Relaxed structures from a DFT study of the Ta adatom on Si/Ta-terminated C40 TaSi2(11-20)

They can include metastable forms and reference structures, such as a clean host or a free molecule. Learned potentials proposed many of the starting structures, and made any amorphous part.

A slab (Si48Ta25), relaxed in r2SCAN with the first 24 atoms held:
73
Lattice="6.5569 -8.2733 0 6.5569 8.2733 0 0 0 23" pbc="T T F"
Si 5.464 -5.447 6.5
Si 5.464 -2.826 6.5
Ta 5.464 0 6.5
Ta 12.021 0 6.5
Si 5.464 2.826 6.5
Si 5.464 5.447 6.5
Si 7.65 -3.481 7.635
Si 3.278 3.481 7.635
Si 9.835 3.481 7.635
Si 7.65 4.792 7.635
Ta 7.65 -6.205 7.694
Ta 3.278 -2.068 7.694
Ta 9.835 -2.068 7.694
Ta 7.65 2.068 7.694
Si 1.093 -0.655 7.753
Si 7.65 -0.655 7.753
Si 3.278 0.655 7.753
Si 9.835 0.655 7.753
Ta 5.464 -4.137 8.888
Si 5.464 -1.311 8.888
Si 12.021 -1.311 8.888
Si 5.464 1.311 8.888
Si 12.021 1.311 8.888
Ta 5.464 4.137 8.888
Si 3.259 -0.671 9.969
Si 9.841 -0.655 9.975
Si 1.087 0.655 9.975
Si 7.669 0.671 9.969
Si 7.663 -4.801 10.085
Si 3.272 -3.465 10.108
Si 9.822 -3.472 10.085
Ta 7.645 -2.072 10.084
Ta 3.283 2.072 10.085
Ta 9.849 2.075 10.086
Si 7.656 3.465 10.108
Ta 7.636 6.198 10.086
Ta 5.464 0 11.165
Si 5.471 -5.444 11.304
Si 5.476 -2.802 11.349
Ta 12.021 0 11.347
Si 5.453 2.801 11.349
Si 5.458 5.444 11.305
Si 7.641 -3.485 12.415
Si 3.288 3.485 12.416
Si 9.828 3.475 12.389
Si 7.658 4.799 12.389
Ta 7.688 -6.226 12.451
Ta 3.306 -2.077 12.532
Ta 9.798 -2.047 12.452
Si 1.147 -0.663 12.516
Si 7.579 -0.669 12.457
Si 3.35 0.67 12.457
Si 9.783 0.663 12.516
Ta 7.624 2.077 12.531
Ta 5.48 -4.195 13.693
Ta 5.449 4.193 13.693
Si 5.524 -6.927 13.773
Si 11.962 -1.348 13.773
Ta 5.465 0.003 13.926
Ta 7.615 -2.063 14.692
Ta 3.316 2.063 14.693
Ta 9.818 2.114 14.688
Ta 7.669 6.16 14.688
Si 7.731 -4.848 14.845
Si 9.756 -3.426 14.845
Si 9.861 -0.613 14.84
Si 1.068 0.614 14.84
Si 3.25 -3.506 14.947
Si 3.174 -0.667 14.901
Si 7.755 0.668 14.901
Si 7.678 3.505 14.946
Si 5.143 -2.121 15.292
Si 5.785 2.122 15.302

A slab (Si48Ta25), relaxed in r2SCAN with the first 24 atoms held:
73
Lattice="6.5569 -8.2733 0 6.5569 8.2733 0 0 0 23" pbc="T T F"
Si 5.464 -5.447 6.5
Si 5.464 -2.826 6.5
Ta 5.464 0 6.5
Ta 12.021 0 6.5
Si 5.464 2.826 6.5
Si 5.464 5.447 6.5
Si 7.65 -3.481 7.635
Si 3.278 3.481 7.635
Si 9.835 3.481 7.635
Si 7.65 4.792 7.635
Ta 7.65 -6.205 7.694
Ta 3.278 -2.068 7.694
Ta 9.835 -2.068 7.694
Ta 7.65 2.068 7.694
Si 1.093 -0.655 7.753
Si 7.65 -0.655 7.753
Si 3.278 0.655 7.753
Si 9.835 0.655 7.753
Ta 5.464 -4.137 8.888
Si 5.464 -1.311 8.888
Si 12.021 -1.311 8.888
Si 5.464 1.311 8.888
Si 12.021 1.311 8.888
Ta 5.464 4.137 8.888
Si 3.288 -0.665 9.974
Si 9.834 -0.663 9.975
Si 1.103 0.66 9.964
Si 7.645 0.656 9.979
Si 7.662 -4.799 10.082
Si 3.269 -3.474 10.078
Si 9.817 -3.471 10.093
Ta 7.642 -2.075 10.088
Ta 3.285 2.072 10.087
Ta 9.839 2.069 10.082
Si 7.667 3.474 10.071
Ta 7.646 6.194 10.074
Si 5.462 -5.443 11.303
Si 5.472 -2.825 11.309
Ta 5.465 0.002 11.315
Ta 12.025 0.023 11.261
Si 5.456 2.824 11.315
Si 5.453 5.436 11.275
Si 7.652 -3.498 12.396
Ta 7.675 2.047 12.439
Si 3.28 3.469 12.415
Si 9.823 3.49 12.379
Si 7.643 4.784 12.381
Ta 7.679 -6.206 12.462
Ta 3.272 -2.075 12.453
Ta 9.817 -2.097 12.539
Si 7.65 -0.655 12.521
Si 1.138 -0.643 12.464
Si 3.287 0.632 12.518
Si 9.848 0.643 12.511
Si 12.123 -1.237 13.451
Ta 5.455 -4.139 13.659
Ta 5.444 4.176 13.699
Si 5.515 -6.848 13.775
Si 5.423 -1.393 13.788
Si 5.49 1.391 13.772
Ta 7.718 -2.108 14.675
Ta 3.172 2.014 14.68
Ta 9.774 2.121 14.671
Ta 7.629 6.154 14.696
Si 3.24 -0.644 14.794
Si 9.729 -0.456 14.811
Si 1.04 0.542 14.834
Si 7.583 0.631 14.813
Si 7.686 3.465 14.805
Si 7.606 -4.864 14.896
Si 3.229 -3.461 14.854
Si 9.714 -3.685 15.01
Ta 11.472 -1.989 15.632

A slab (Si48Ta25), relaxed in r2SCAN with the first 24 atoms held:
73
Lattice="6.5569 -8.2733 0 6.5569 8.2733 0 0 0 23" pbc="T T F"
Si 5.464 -5.447 6.5
Si 5.464 -2.826 6.5
Ta 5.464 0 6.5
Ta 12.021 0 6.5
Si 5.464 2.826 6.5
Si 5.464 5.447 6.5
Si 7.65 -3.481 7.635
Si 3.278 3.481 7.635
Si 9.835 3.481 7.635
Si 7.65 4.792 7.635
Ta 7.65 -6.205 7.694
Ta 3.278 -2.068 7.694
Ta 9.835 -2.068 7.694
Ta 7.65 2.068 7.694
Si 1.093 -0.655 7.753
Si 7.65 -0.655 7.753
Si 3.278 0.655 7.753
Si 9.835 0.655 7.753
Ta 5.464 -4.137 8.888
Si 5.464 -1.311 8.888
Si 12.021 -1.311 8.888
Si 5.464 1.311 8.888
Si 12.021 1.311 8.888
Ta 5.464 4.137 8.888
Si 3.284 -0.66 9.981
Si 9.832 -0.662 9.975
Si 1.096 0.662 9.975
Si 7.643 0.66 9.981
Si 7.665 -4.799 10.077
Si 3.266 -3.475 10.087
Si 9.82 -3.474 10.077
Ta 7.639 -2.07 10.082
Ta 3.289 2.07 10.082
Ta 9.841 2.068 10.092
Si 7.662 3.475 10.087
Ta 7.644 6.205 10.092
Si 5.463 -5.432 11.289
Si 5.466 -2.83 11.319
Ta 5.464 0 11.328
Ta 12.021 0 11.253
Si 5.462 2.83 11.319
Si 5.466 5.433 11.29
Ta 7.67 -6.193 12.439
Si 7.648 -3.491 12.389
Ta 3.252 -2.057 12.445
Ta 9.816 -2.08 12.439
Ta 7.675 2.056 12.445
Si 3.28 3.492 12.389
Si 9.826 3.486 12.413
Si 7.659 4.787 12.413
Si 1.061 -0.648 12.531
Si 7.661 -0.65 12.514
Si 3.267 0.649 12.514
Si 9.867 0.648 12.53
Si 5.524 -6.938 13.695
Ta 5.459 -4.154 13.671
Si 11.959 -1.336 13.702
Ta 5.469 4.154 13.671
Si 5.403 -1.382 13.786
Si 5.524 1.382 13.787
Ta 7.699 -2.098 14.665
Ta 9.862 2.045 14.734
Ta 3.228 2.098 14.664
Ta 7.625 6.227 14.733
Si 3.257 -0.608 14.78
Si 9.81 -0.647 14.844
Si 1.116 0.646 14.843
Si 7.67 0.608 14.78
Si 7.685 -4.801 14.866
Si 3.223 -3.461 14.856
Si 9.8 -3.473 14.866
Si 7.706 3.461 14.856
Ta 12.016 0.009 15.854

A slab (Si48Ta25), relaxed in r2SCAN with the first 24 atoms held:
73
Lattice="6.5569 -8.2733 0 6.5569 8.2733 0 0 0 23" pbc="T T F"
Si 5.464 -5.447 6.5
Si 5.464 -2.826 6.5
Ta 5.464 0 6.5
Ta 12.021 0 6.5
Si 5.464 2.826 6.5
Si 5.464 5.447 6.5
Si 7.65 -3.481 7.635
Si 3.278 3.481 7.635
Si 9.835 3.481 7.635
Si 7.65 4.792 7.635
Ta 7.65 -6.205 7.694
Ta 3.278 -2.068 7.694
Ta 9.835 -2.068 7.694
Ta 7.65 2.068 7.694
Si 1.093 -0.655 7.753
Si 7.65 -0.655 7.753
Si 3.278 0.655 7.753
Si 9.835 0.655 7.753
Ta 5.464 -4.137 8.888
Si 5.464 -1.311 8.888
Si 12.021 -1.311 8.888
Si 5.464 1.311 8.888
Si 12.021 1.311 8.888
Ta 5.464 4.137 8.888
Si 3.281 -0.659 9.98
Si 9.833 -0.661 9.971
Si 1.097 0.664 9.97
Si 7.646 0.657 9.988
Si 7.667 -4.798 10.072
Si 3.265 -3.475 10.085
Si 9.82 -3.472 10.078
Ta 7.638 -2.074 10.077
Ta 3.295 2.07 10.087
Ta 9.841 2.064 10.09
Si 7.666 3.463 10.076
Ta 7.647 6.197 10.087
Si 5.461 -5.418 11.276
Si 5.461 -2.816 11.316
Ta 5.457 0.015 11.323
Ta 12.01 0.014 11.257
Si 5.469 2.826 11.33
Si 5.472 5.427 11.279
Ta 7.671 -6.187 12.439
Si 7.656 -3.486 12.386
Si 3.286 3.487 12.396
Si 9.822 3.472 12.404
Si 7.649 4.756 12.39
Ta 3.223 -2.065 12.478
Ta 9.84 -2.083 12.46
Si 7.648 -0.684 12.516
Si 1.081 -0.621 12.493
Si 3.288 0.665 12.538
Ta 7.687 2.033 12.486
Si 9.849 0.566 12.632
Si 5.484 -6.842 13.62
Ta 5.453 -4.131 13.644
Si 5.504 6.911 13.556
Ta 5.467 4.169 13.688
Si 5.372 -1.328 13.754
Si 5.552 1.358 13.835
Ta 7.595 -2.151 14.667
Si 1.169 0.66 14.747
Ta 3.245 2.109 14.675
Ta 9.827 2.067 14.741
Ta 7.679 6.186 14.687
Si 7.775 0.498 14.812
Si 7.653 -4.824 14.856
Si 3.238 -3.479 14.851
Si 3.267 -0.612 14.86
Si 7.695 3.453 14.868
Si 9.741 -3.532 14.984
Ta 9.978 -0.937 15.094
Si 12.213 0.078 15.685

A slab (Si48Ta25), relaxed in r2SCAN with the first 24 atoms held:
73
Lattice="6.5569 -8.2733 0 6.5569 8.2733 0 0 0 23" pbc="T T F"
Si 5.464 -5.447 6.5
Si 5.464 -2.826 6.5
Ta 5.464 0 6.5
Ta 12.021 0 6.5
Si 5.464 2.826 6.5
Si 5.464 5.447 6.5
Si 7.65 -3.481 7.635
Si 3.278 3.481 7.635
Si 9.835 3.481 7.635
Si 7.65 4.792 7.635
Ta 7.65 -6.205 7.694
Ta 3.278 -2.068 7.694
Ta 9.835 -2.068 7.694
Ta 7.65 2.068 7.694
Si 1.093 -0.655 7.753
Si 7.65 -0.655 7.753
Si 3.278 0.655 7.753
Si 9.835 0.655 7.753
Ta 5.464 -4.137 8.888
Si 5.464 -1.311 8.888
Si 12.021 -1.311 8.888
Si 5.464 1.311 8.888
Si 12.021 1.311 8.888
Ta 5.464 4.137 8.888
Si 3.275 -0.663 9.975
Si 9.841 -0.66 9.981
Si 1.086 0.66 9.982
Si 7.653 0.662 9.975
Si 7.662 -4.799 10.087
Si 3.263 -3.475 10.077
Si 9.823 -3.475 10.087
Ta 7.644 -2.068 10.092
Ta 3.283 2.068 10.092
Ta 9.846 2.07 10.082
Si 7.665 3.474 10.078
Ta 7.639 6.203 10.082
Si 5.462 -5.443 11.319
Si 5.465 -2.841 11.29
Ta 5.463 0 11.253
Ta 12.02 0.001 11.328
Si 5.462 2.841 11.29
Si 5.465 5.444 11.318
Ta 7.674 -6.218 12.445
Si 7.658 -3.486 12.413
Ta 3.258 -2.08 12.438
Ta 9.809 -2.057 12.445
Ta 7.669 2.08 12.439
Si 3.268 3.486 12.412
Si 9.836 3.491 12.389
Si 7.647 4.782 12.39
Si 1.103 -0.651 12.515
Si 7.618 -0.648 12.531
Si 3.308 0.648 12.529
Si 9.823 0.65 12.514
Ta 5.468 -4.118 13.671
Si 5.401 -1.336 13.701
Si 5.523 1.336 13.695
Ta 5.457 4.12 13.671
Si 5.523 -6.891 13.787
Si 11.959 -1.381 13.786
Ta 7.624 -2.046 14.733
Ta 3.303 2.044 14.733
Ta 9.783 2.099 14.664
Ta 7.697 6.174 14.666
Si 3.251 -0.647 14.843
Si 9.812 -0.608 14.779
Si 1.112 0.607 14.78
Si 7.672 0.646 14.843
Si 7.704 -4.813 14.856
Si 3.242 -3.473 14.867
Si 9.778 -3.461 14.857
Si 7.683 3.473 14.866
Ta 5.457 0.009 15.854

A slab (Si48Ta25), relaxed in r2SCAN with the first 24 atoms held:
73
Lattice="6.5569 -8.2733 0 6.5569 8.2733 0 0 0 23" pbc="T T F"
Si 5.464 -5.447 6.5
Si 5.464 -2.826 6.5
Ta 5.464 0 6.5
Ta 12.021 0 6.5
Si 5.464 2.826 6.5
Si 5.464 5.447 6.5
Si 7.65 -3.481 7.635
Si 3.278 3.481 7.635
Si 9.835 3.481 7.635
Si 7.65 4.792 7.635
Ta 7.65 -6.205 7.694
Ta 3.278 -2.068 7.694
Ta 9.835 -2.068 7.694
Ta 7.65 2.068 7.694
Si 1.093 -0.655 7.753
Si 7.65 -0.655 7.753
Si 3.278 0.655 7.753
Si 9.835 0.655 7.753
Ta 5.464 -4.137 8.888
Si 5.464 -1.311 8.888
Si 12.021 -1.311 8.888
Si 5.464 1.311 8.888
Si 12.021 1.311 8.888
Ta 5.464 4.137 8.888
Si 3.281 -0.657 9.971
Si 9.84 -0.658 9.97
Si 1.091 0.657 9.971
Si 7.645 0.658 9.97
Si 7.658 -4.792 10.09
Si 3.27 -3.481 10.09
Si 9.817 -3.474 10.073
Ta 7.645 -2.065 10.089
Ta 3.276 2.077 10.075
Ta 9.84 2.065 10.089
Si 7.668 3.474 10.073
Ta 7.652 6.196 10.075
Si 5.455 -5.444 11.32
Si 5.473 -2.829 11.32
Ta 5.462 -0.008 11.294
Ta 12.023 0.008 11.294
Si 5.453 2.833 11.294
Si 5.475 5.44 11.294
Si 7.648 -3.477 12.413
Si 3.261 3.5 12.386
Si 9.837 3.477 12.413
Si 7.667 4.773 12.386
Ta 7.668 -6.2 12.473
Ta 3.26 -2.073 12.473
Ta 9.824 -2.073 12.46
Si 7.644 -0.661 12.488
Si 1.108 -0.636 12.495
Si 3.263 0.635 12.495
Si 9.841 0.661 12.488
Ta 7.662 2.073 12.46
Ta 5.464 4.137 13.64
Ta 5.464 -4.137 13.667
Si 5.394 1.417 13.655
Si 5.534 6.858 13.655
Si 5.489 -6.888 13.784
Si 5.439 -1.387 13.784
Si 10.113 -0.618 14.656
Si 7.372 0.618 14.656
Ta 3.167 2.091 14.669
Ta 7.761 6.182 14.669
Ta 7.795 -1.988 14.76
Si 3.295 -0.581 14.794
Si 1.076 0.58 14.794
Ta 9.689 1.988 14.76
Si 7.665 -4.751 14.884
Si 3.263 -3.522 14.883
Si 9.822 -3.506 14.897
Si 7.662 3.506 14.897
Ta 8.742 0 16.493

A slab (Si48Ta25), relaxed in r2SCAN with the first 24 atoms held:
73
Lattice="6.5569 -8.2733 0 6.5569 8.2733 0 0 0 23" pbc="T T F"
Si 5.464 -5.447 6.5
Si 5.464 -2.826 6.5
Ta 5.464 0 6.5
Ta 12.021 0 6.5
Si 5.464 2.826 6.5
Si 5.464 5.447 6.5
Si 7.65 -3.481 7.635
Si 3.278 3.481 7.635
Si 9.835 3.481 7.635
Si 7.65 4.792 7.635
Ta 7.65 -6.205 7.694
Ta 3.278 -2.068 7.694
Ta 9.835 -2.068 7.694
Ta 7.65 2.068 7.694
Si 1.093 -0.655 7.753
Si 7.65 -0.655 7.753
Si 3.278 0.655 7.753
Si 9.835 0.655 7.753
Ta 5.464 -4.137 8.888
Si 5.464 -1.311 8.888
Si 12.021 -1.311 8.888
Si 5.464 1.311 8.888
Si 12.021 1.311 8.888
Ta 5.464 4.137 8.888
Si 3.286 -0.669 9.975
Si 9.831 -0.665 9.973
Si 1.097 0.66 9.977
Si 7.645 0.664 9.987
Si 7.662 -4.796 10.081
Si 3.265 -3.473 10.085
Si 9.815 -3.468 10.076
Ta 7.636 -2.059 10.107
Ta 3.281 2.073 10.077
Ta 9.843 2.066 10.096
Si 7.661 3.469 10.096
Ta 7.637 6.208 10.096
Ta 12.008 0.009 11.249
Si 5.468 -5.438 11.291
Si 5.465 -2.839 11.313
Ta 5.473 -0.019 11.307
Si 5.457 2.831 11.295
Si 5.459 5.43 11.29
Ta 7.687 -6.206 12.439
Si 7.653 -3.505 12.392
Ta 3.273 -2.051 12.448
Ta 7.65 2.078 12.413
Si 3.3 3.477 12.386
Si 9.832 3.486 12.404
Si 7.665 4.778 12.42
Ta 9.825 -2.096 12.477
Si 1.066 -0.661 12.523
Si 3.286 0.645 12.504
Si 7.653 -0.649 12.569
Si 9.817 0.654 12.55
Si 11.979 -1.23 13.642
Si 5.455 1.389 13.648
Si 5.536 -6.901 13.701
Ta 5.45 -4.159 13.663
Ta 5.469 4.17 13.721
Si 5.422 -1.383 13.832
Ta 7.69 -2.175 14.663
Ta 9.904 2.037 14.733
Ta 3.231 2.072 14.663
Ta 7.622 6.145 14.721
Si 7.672 -4.819 14.85
Si 3.26 -3.462 14.843
Si 3.221 -0.616 14.783
Si 9.759 -0.641 14.829
Si 7.766 3.391 14.812
Si 9.79 -3.524 14.943
Si 1.105 0.624 14.886
Ta 11.954 0.094 15.879
Si 5.276 5.88 15.888

A slab (Si48Ta25), relaxed in r2SCAN with the first 24 atoms held:
73
Lattice="6.5569 -8.2733 0 6.5569 8.2733 0 0 0 23" pbc="T T F"
Si 5.464 -5.447 6.5
Si 5.464 -2.826 6.5
Ta 5.464 0 6.5
Ta 12.021 0 6.5
Si 5.464 2.826 6.5
Si 5.464 5.447 6.5
Si 7.65 -3.481 7.635
Si 3.278 3.481 7.635
Si 9.835 3.481 7.635
Si 7.65 4.792 7.635
Ta 7.65 -6.205 7.694
Ta 3.278 -2.068 7.694
Ta 9.835 -2.068 7.694
Ta 7.65 2.068 7.694
Si 1.093 -0.655 7.753
Si 7.65 -0.655 7.753
Si 3.278 0.655 7.753
Si 9.835 0.655 7.753
Ta 5.464 -4.137 8.888
Si 5.464 -1.311 8.888
Si 12.021 -1.311 8.888
Si 5.464 1.311 8.888
Si 12.021 1.311 8.888
Ta 5.464 4.137 8.888
Si 3.282 -0.656 9.98
Si 9.844 -0.663 9.972
Si 1.096 0.667 9.974
Si 7.644 0.656 9.977
Si 7.657 -4.801 10.093
Si 3.266 -3.471 10.081
Si 9.819 -3.471 10.082
Ta 7.637 -2.071 10.079
Ta 3.287 2.075 10.082
Ta 9.838 2.063 10.09
Si 7.665 3.473 10.075
Ta 7.643 6.205 10.093
Si 5.454 -5.443 11.31
Si 5.469 -2.826 11.313
Ta 5.469 0.009 11.315
Ta 12.03 0.026 11.275
Si 5.461 2.827 11.306
Si 5.471 5.423 11.29
Si 7.652 -3.481 12.412
Ta 3.253 -2.059 12.445
Ta 9.829 -2.079 12.444
Ta 7.665 2.047 12.434
Si 3.272 3.492 12.387
Si 9.82 3.481 12.389
Si 7.653 4.767 12.409
Ta 7.65 -6.201 12.472
Si 7.653 -0.669 12.523
Si 1.108 -0.622 12.523
Si 3.283 0.666 12.524
Si 9.828 0.615 12.557
Si 5.524 6.908 13.537
Ta 5.452 -4.149 13.655
Ta 5.46 4.141 13.696
Si 5.391 -1.356 13.753
Si 5.538 1.365 13.803
Si 5.505 -6.914 13.915
Ta 7.638 -2.111 14.685
Ta 3.229 2.122 14.675
Ta 9.758 2.123 14.687
Ta 7.714 6.182 14.73
Si 3.248 -3.476 14.848
Si 3.284 -0.566 14.788
Si 7.692 0.541 14.806
Si 7.645 3.416 14.841
Si 7.655 -4.809 14.854
Si 1.13 0.627 14.852
Si 9.826 -3.414 15.011
Ta 10.011 -0.712 14.981
Si 5.437 6.225 15.859

A slab (Si48Ta25), relaxed in r2SCAN with the first 24 atoms held:
73
Lattice="6.5569 -8.2733 0 6.5569 8.2733 0 0 0 23" pbc="T T F"
Si 5.464 -5.447 6.5
Si 5.464 -2.826 6.5
Ta 5.464 0 6.5
Ta 12.021 0 6.5
Si 5.464 2.826 6.5
Si 5.464 5.447 6.5
Si 7.65 -3.481 7.635
Si 3.278 3.481 7.635
Si 9.835 3.481 7.635
Si 7.65 4.792 7.635
Ta 7.65 -6.205 7.694
Ta 3.278 -2.068 7.694
Ta 9.835 -2.068 7.694
Ta 7.65 2.068 7.694
Si 1.093 -0.655 7.753
Si 7.65 -0.655 7.753
Si 3.278 0.655 7.753
Si 9.835 0.655 7.753
Ta 5.464 -4.137 8.888
Si 5.464 -1.311 8.888
Si 12.021 -1.311 8.888
Si 5.464 1.311 8.888
Si 12.021 1.311 8.888
Ta 5.464 4.137 8.888
Si 3.286 -0.663 9.987
Si 9.827 -0.662 9.975
Si 1.1 0.66 9.983
Si 7.646 0.66 9.976
Si 7.665 -4.796 10.084
Si 3.268 -3.474 10.09
Si 9.82 -3.471 10.092
Ta 7.638 -2.069 10.088
Ta 3.283 2.067 10.082
Ta 9.841 2.063 10.092
Si 7.666 3.474 10.071
Ta 7.647 6.201 10.09
Ta 12.014 0.007 11.243
Si 5.467 -5.432 11.289
Si 5.461 -2.823 11.324
Ta 5.471 -0.001 11.329
Si 5.46 2.813 11.296
Si 5.47 5.428 11.28
Si 7.632 -3.49 12.409
Ta 7.662 2.047 12.409
Si 3.293 3.491 12.369
Si 9.82 3.472 12.402
Si 7.654 4.773 12.404
Ta 7.683 -6.189 12.47
Ta 3.249 -2.063 12.461
Ta 9.819 -2.111 12.458
Si 1.067 -0.652 12.528
Si 7.694 -0.645 12.507
Si 3.277 0.63 12.531
Si 9.857 0.647 12.55
Si 11.986 -1.224 13.609
Ta 5.443 -4.165 13.672
Si 12.032 1.356 13.651
Ta 5.465 4.165 13.678
Si 5.425 -1.403 13.818
Si 5.533 1.389 13.814
Ta 7.778 -2.022 14.648
Si 7.704 0.627 14.727
Ta 3.191 2.088 14.656
Ta 9.852 2.09 14.739
Ta 7.61 6.153 14.722
Si 3.224 -0.606 14.805
Si 7.692 3.412 14.823
Si 7.627 -4.797 14.874
Si 3.214 -3.475 14.86
Si 9.795 -3.518 14.885
Si 1.046 0.632 14.947
Ta 11.82 0.084 15.797
Si 5.175 5.902 15.776
